Relaxed structures: I4/mmm La2BiO2(101) on Fddd TiSi2(111)

3 cells of La2BiO2(101) on 4 of TiSi2(111), with [13-1] along [1-10]; the film is strained by +3.5% and −2.8% in the plane and +0.3% along its normal. The learned potential PET-MAD placed the film on the substrate, for up to three pairs of terminations. DFT then relaxed up to 6 Å on each side of the interface, with the rest of the substrate held and the rest of the film rigid, and the same atoms of each slab alone.

The interface (9 Bi, 18 La, 18 O, 64 Si and 32 Ti atoms), relaxed in r2SCAN+rVV10:
141
Lattice="-9.513 0 0 2.3574 -9.4581 0 0 0 38.4" pbc="T T F"
Si -3.561 -5.489 6.599
Si 1.195 -5.489 6.599
Si -7.118 -0.76 6.599
Si -2.362 -0.76 6.599
Si -7.021 -7.424 7.178
Si -2.264 -7.424 7.178
Si -5.821 -2.695 7.178
Si -1.065 -2.695 7.178
Ti -5.894 -5.149 7.522
Ti -1.138 -5.149 7.522
Ti -4.695 -0.42 7.522
Ti 0.062 -0.42 7.522
Ti -4.719 -7.92 8.322
Ti 0.037 -7.92 8.322
Ti -8.276 -3.191 8.322
Ti -3.52 -3.191 8.322
Si -3.475 -5.703 8.934
Si 1.282 -5.703 8.934
Si -7.031 -0.974 8.934
Si -2.275 -0.974 8.934
Si -7.067 -8.519 9.664
Si -2.31 -8.519 9.664
Si -5.867 -3.79 9.664
Si -1.111 -3.79 9.664
Si -5.937 -6.29 9.936
Si -1.181 -6.29 9.936
Si -4.738 -1.561 9.936
Si 0.019 -1.561 9.936
Si -4.782 -9.044 10.91
Si -0.025 -9.044 10.91
Si -8.338 -4.315 10.91
Si -3.582 -4.315 10.91
Ti -3.524 -6.876 11.22
Ti 1.232 -6.876 11.22
Ti -7.081 -2.147 11.22
Ti -2.325 -2.147 11.22
Ti -5.914 -4.947 12.127
Ti -1.158 -4.947 12.127
Ti -4.715 -0.218 12.127
Ti 0.042 -0.218 12.127
Si -5.894 -7.469 12.451
Si -1.137 -7.469 12.451
Si -4.694 -2.74 12.451
Si 0.062 -2.74 12.451
Si -3.515 -5.556 13.38
Si 1.241 -5.556 13.38
Si -7.072 -0.826 13.38
Si -2.316 -0.826 13.38
Si -3.578 -8.056 13.661
Si 1.179 -8.056 13.661
Si -7.135 -3.327 13.661
Si -2.378 -3.327 13.661
Si -5.956 -6.143 14.59
Si -1.199 -6.143 14.59
Si -4.756 -1.414 14.59
Si 0 -1.414 14.59
Ti -5.935 -8.665 14.914
Ti -1.179 -8.665 14.914
Ti -4.736 -3.936 14.914
Ti 0.021 -3.936 14.914
Ti -3.562 -6.761 15.849
Ti 1.163 -6.74 15.84
Ti -7.149 -2.024 15.829
Ti -2.382 -1.993 15.845
Si 1.195 -9.277 16.108
Si -7.095 -4.559 16.095
Si -2.319 -4.568 16.1
Si -3.549 -9.28 16.188
Si -5.887 -7.342 17.087
Si -1.21 -7.311 17.137
Si -4.746 -2.58 17.06
Si 0.025 -2.552 17.098
Si -4.8 -5.128 17.34
Si -8.341 -0.357 17.322
Si -0.032 -5.029 17.371
Si -3.593 -0.352 17.485
Si -2.547 -3.178 18.012
Si 1.228 -8.014 18.171
Si -7.121 -3.3 18.16
Si -3.586 -7.946 18.393
Ti -7.138 -5.795 18.644
Ti -2.429 -5.628 18.649
Ti -5.997 -1.041 18.628
Ti -1.258 -1.022 18.766
Ti -6.02 -8.491 19.476
Si -0.054 -6.403 19.494
Ti -4.698 -3.789 19.454
Si -8.412 -1.521 19.584
Ti -1.353 -8.484 19.829
Ti 0.274 -3.976 19.822
Si -4.71 -6.351 19.957
Si -3.778 -1.458 20.053
Si -2.218 -3.215 20.303
Si 1.224 -8.311 20.576
Si -6.654 -2.591 20.613
Si -6.364 -4.901 21.001
O -2.083 -8.072 21.652
O 0.107 -4.574 21.849
O -6.781 -1.829 22.116
La -4.149 -8.945 22.24
La -1.909 -5.737 22.18
La 0.366 -2.432 22.641
La -0.616 -9.165 23.383
La -7.869 -5.953 23.413
La -5.332 -3.008 23.588
O -0.499 -6.846 23.727
O -5.064 -0.593 23.769
O -7.636 -3.668 23.936
Bi -6.636 -9.261 24.845
Bi -4.349 -6.348 24.761
Bi -2.018 -3.184 24.87
O -1.082 -8.835 25.703
O 1.218 -5.671 25.759
O -5.871 -2.521 25.775
La -0.901 -6.535 26.099
La -5.595 -0.216 26.085
La -8.059 -3.368 26.202
La -6.837 -6.761 27.374
La -4.451 -3.608 27.374
La -2.066 -0.455 27.374
O 0.519 -7.607 27.676
O -6.609 -4.455 27.676
O -4.224 -1.302 27.676
Bi -3.412 -7.019 28.91
Bi -1.026 -3.867 28.91
Bi -8.154 -0.714 28.91
O -7.293 -6.416 29.641
O -4.908 -3.264 29.641
O -2.523 -0.111 29.641
La 0.051 -7.247 30.035
La -7.076 -4.094 30.035
La -4.691 -0.942 30.035
La -6.126 -7.33 31.459
La -3.74 -4.177 31.459
La -1.355 -1.024 31.459
O 1.326 -8.247 31.7
O -5.802 -5.094 31.7
O -3.417 -1.942 31.7
Bi -2.753 -7.512 31.837
Bi -0.368 -4.359 31.837
Bi -7.496 -1.206 31.837

The strained slab of I4/mmm La2BiO2(101) alone (9 Bi, 18 La and 18 O atoms), relaxed in r2SCAN+rVV10:
45
Lattice="-9.513 0 0 2.3574 -9.4581 0 0 0 23.04" pbc="T T F"
O -2.139 -8.024 6.615
O 0.249 -4.874 6.614
O -6.877 -1.72 6.615
La -4.184 -8.954 7.05
La -1.798 -5.802 7.048
La 0.589 -2.651 7.041
La -0.692 -9.134 8.221
La -7.818 -5.981 8.22
La -5.433 -2.83 8.219
O -0.444 -6.84 8.539
O -7.568 -3.69 8.536
O -5.186 -0.534 8.539
Bi -6.792 -9.373 9.285
Bi -4.401 -6.204 9.276
Bi -2 -3.04 9.286
O -1.173 -8.776 10.445
O 1.217 -5.628 10.443
O -5.911 -2.474 10.444
La -0.924 -6.483 10.91
La -8.052 -3.331 10.908
La -5.667 -0.179 10.91
La -6.8 -6.771 12.02
La -4.414 -3.618 12.02
La -2.029 -0.465 12.02
O 0.556 -7.617 12.322
O -6.572 -4.465 12.322
O -4.187 -1.312 12.322
Bi -3.374 -7.03 13.556
Bi -0.989 -3.877 13.556
Bi -8.117 -0.724 13.556
O -7.256 -6.426 14.287
O -4.871 -3.274 14.287
O -2.486 -0.121 14.287
La 0.089 -7.257 14.681
La -7.039 -4.104 14.681
La -4.654 -0.952 14.681
La -6.088 -7.34 16.105
La -3.703 -4.187 16.105
La -1.318 -1.034 16.105
O 1.363 -8.257 16.346
O -5.765 -5.105 16.346
O -3.38 -1.952 16.346
Bi -2.716 -7.522 16.484
Bi -0.331 -4.369 16.484
Bi -7.459 -1.216 16.484

The interface (9 Bi, 18 La, 18 O, 64 Si and 32 Ti atoms), relaxed in r2SCAN+rVV10:
141
Lattice="-9.513 0 0 2.3574 -9.4581 0 0 0 40.32" pbc="T T F"
Si -3.561 -5.489 7.035
Si 1.195 -5.489 7.035
Si -7.118 -0.76 7.035
Si -2.362 -0.76 7.035
Si -7.021 -7.424 7.613
Si -2.264 -7.424 7.613
Si -5.821 -2.695 7.613
Si -1.065 -2.695 7.613
Ti -5.894 -5.149 7.958
Ti -1.138 -5.149 7.958
Ti -4.695 -0.42 7.958
Ti 0.062 -0.42 7.958
Ti -4.719 -7.92 8.758
Ti 0.037 -7.92 8.758
Ti -8.276 -3.191 8.758
Ti -3.52 -3.191 8.758
Si -3.475 -5.703 9.37
Si 1.282 -5.703 9.37
Si -7.031 -0.974 9.37
Si -2.275 -0.974 9.37
Si -7.067 -8.519 10.1
Si -2.31 -8.519 10.1
Si -5.867 -3.79 10.1
Si -1.111 -3.79 10.1
Si -5.937 -6.29 10.372
Si -1.181 -6.29 10.372
Si -4.738 -1.561 10.372
Si 0.019 -1.561 10.372
Si -4.782 -9.044 11.346
Si -0.025 -9.044 11.346
Si -8.338 -4.315 11.346
Si -3.582 -4.315 11.346
Ti -3.524 -6.876 11.656
Ti 1.232 -6.876 11.656
Ti -7.081 -2.147 11.656
Ti -2.325 -2.147 11.656
Ti -5.914 -4.947 12.563
Ti -1.158 -4.947 12.563
Ti -4.715 -0.218 12.563
Ti 0.042 -0.218 12.563
Si -5.894 -7.469 12.887
Si -1.137 -7.469 12.887
Si -4.694 -2.74 12.887
Si 0.062 -2.74 12.887
Si -3.515 -5.556 13.816
Si 1.241 -5.556 13.816
Si -7.072 -0.826 13.816
Si -2.316 -0.826 13.816
Si -3.578 -8.056 14.097
Si 1.179 -8.056 14.097
Si -7.135 -3.327 14.097
Si -2.378 -3.327 14.097
Si -5.956 -6.143 15.026
Si -1.199 -6.143 15.026
Si -4.756 -1.414 15.026
Si 0 -1.414 15.026
Ti -5.935 -8.665 15.35
Ti -1.179 -8.665 15.35
Ti -4.736 -3.936 15.35
Ti 0.021 -3.936 15.35
Ti -3.572 -6.744 16.271
Ti 1.17 -6.733 16.268
Ti -7.148 -2.028 16.26
Ti -2.378 -2.018 16.265
Si -3.534 -9.308 16.549
Si 1.221 -9.275 16.556
Si -7.098 -4.562 16.567
Si -2.341 -4.547 16.587
Si -5.908 -7.324 17.536
Si -1.159 -7.332 17.526
Si -4.706 -2.606 17.549
Si 0.009 -2.588 17.564
Si -4.787 -5.095 17.799
Si -0.032 -5.089 17.837
Si -8.354 -0.364 17.775
Si -3.585 -0.368 17.784
Si -3.562 -7.972 18.532
Si 1.178 -7.92 18.586
Si -7.133 -3.195 18.581
Si -2.384 -3.201 18.668
Ti -7.149 -5.714 19.135
Ti -2.364 -5.748 19.16
Ti -5.923 -0.99 19.174
Ti -1.199 -0.949 19.175
Ti -5.903 -8.541 19.947
Ti -1.159 -8.558 19.953
Ti -4.833 -3.828 19.997
Ti -0.123 -3.76 20.051
Si -3.535 -1.663 20.207
Si -8.32 -1.546 20.166
Si -4.842 -6.274 20.254
Si 0.015 -6.278 20.263
Si -3.47 -8.145 20.844
Si -7.161 -3.578 20.913
Si 1.277 -8.213 20.957
Si -2.554 -3.933 21.143
Bi -1.312 -1.834 22.257
Bi -4.06 -5.35 22.832
Bi -6.376 -8.49 22.935
O -0.851 -7.871 23.639
La -0.44 -5.656 23.633
O -7.937 -4.647 23.631
O -5.598 -1.442 23.651
La -7.627 -2.394 23.86
La -2.934 -8.685 23.959
La 0.579 -8.903 25.131
La -6.569 -5.726 25.129
La -4.19 -2.564 25.098
O 0.832 -6.626 25.52
O -6.312 -3.414 25.574
O -3.915 -0.294 25.59
Bi -0.827 -3.162 26.325
Bi -2.82 -5.742 26.375
Bi -5.392 -9.199 26.54
O 0.185 -8.607 27.5
O -6.94 -5.436 27.499
O -4.573 -2.281 27.499
La 0.408 -6.288 27.824
La -1.998 -9.439 27.873
La -6.734 -3.107 27.859
La -5.466 -6.573 28.94
La -3.081 -3.42 28.94
La -0.696 -0.268 28.94
O -7.616 -7.421 29.408
O -5.231 -4.269 29.408
O -2.846 -1.116 29.408
Bi -1.911 -6.921 30.785
Bi 0.474 -3.769 30.785
Bi -6.654 -0.616 30.785
O 1.229 -9.403 31.334
O -5.899 -6.251 31.334
O -3.514 -3.098 31.334
La 1.471 -7.106 31.645
La -5.657 -3.954 31.645
La -3.272 -0.801 31.645
La -4.605 -7.239 32.878
La -2.22 -4.086 32.878
La 0.165 -0.933 32.878
O -6.649 -8.175 33.31
O -4.264 -5.023 33.31
O -1.878 -1.87 33.31

The strained slab of I4/mmm La2BiO2(101) alone (9 Bi, 18 La and 18 O atoms), relaxed in r2SCAN+rVV10:
45
Lattice="-9.513 0 0 2.3574 -9.4581 0 0 0 23.04" pbc="T T F"
Bi -5.82 -8.388 6.508
Bi -3.875 -5.854 6.496
Bi -1.302 -2.359 6.594
O -0.543 -7.917 6.697
O -5.376 -1.734 6.694
La -2.522 -8.992 6.823
O -7.886 -4.697 6.794
La -0.406 -5.66 7.036
La -7.502 -2.475 7.032
La 0.725 -8.934 8.352
La -6.582 -5.71 8.426
La -4.089 -2.712 8.358
O -3.813 -0.364 8.722
O 0.801 -6.59 8.812
O -6.305 -3.414 8.813
Bi -5.303 -9.137 9.556
Bi -3.035 -6.131 9.56
Bi -0.595 -2.881 9.615
O 0.2 -8.597 10.709
O -4.548 -2.297 10.713
O -6.993 -5.4 10.773
La -1.96 -9.442 10.987
La 0.367 -6.274 11.079
La -6.737 -3.089 11.083
La -5.467 -6.567 12.127
La -3.082 -3.415 12.127
La -0.696 -0.262 12.127
O -7.616 -7.415 12.596
O -5.231 -4.263 12.596
O -2.846 -1.11 12.596
Bi -1.911 -6.915 13.972
Bi 0.474 -3.763 13.972
Bi -6.654 -0.61 13.972
O 1.229 -9.398 14.521
O -5.899 -6.245 14.521
O -3.514 -3.092 14.521
La 1.471 -7.101 14.832
La -5.657 -3.948 14.832
La -3.272 -0.795 14.832
La -4.606 -7.233 16.065
La -2.22 -4.08 16.065
La 0.165 -0.928 16.065
O -6.649 -8.169 16.497
O -4.264 -5.017 16.497
O -1.879 -1.864 16.497
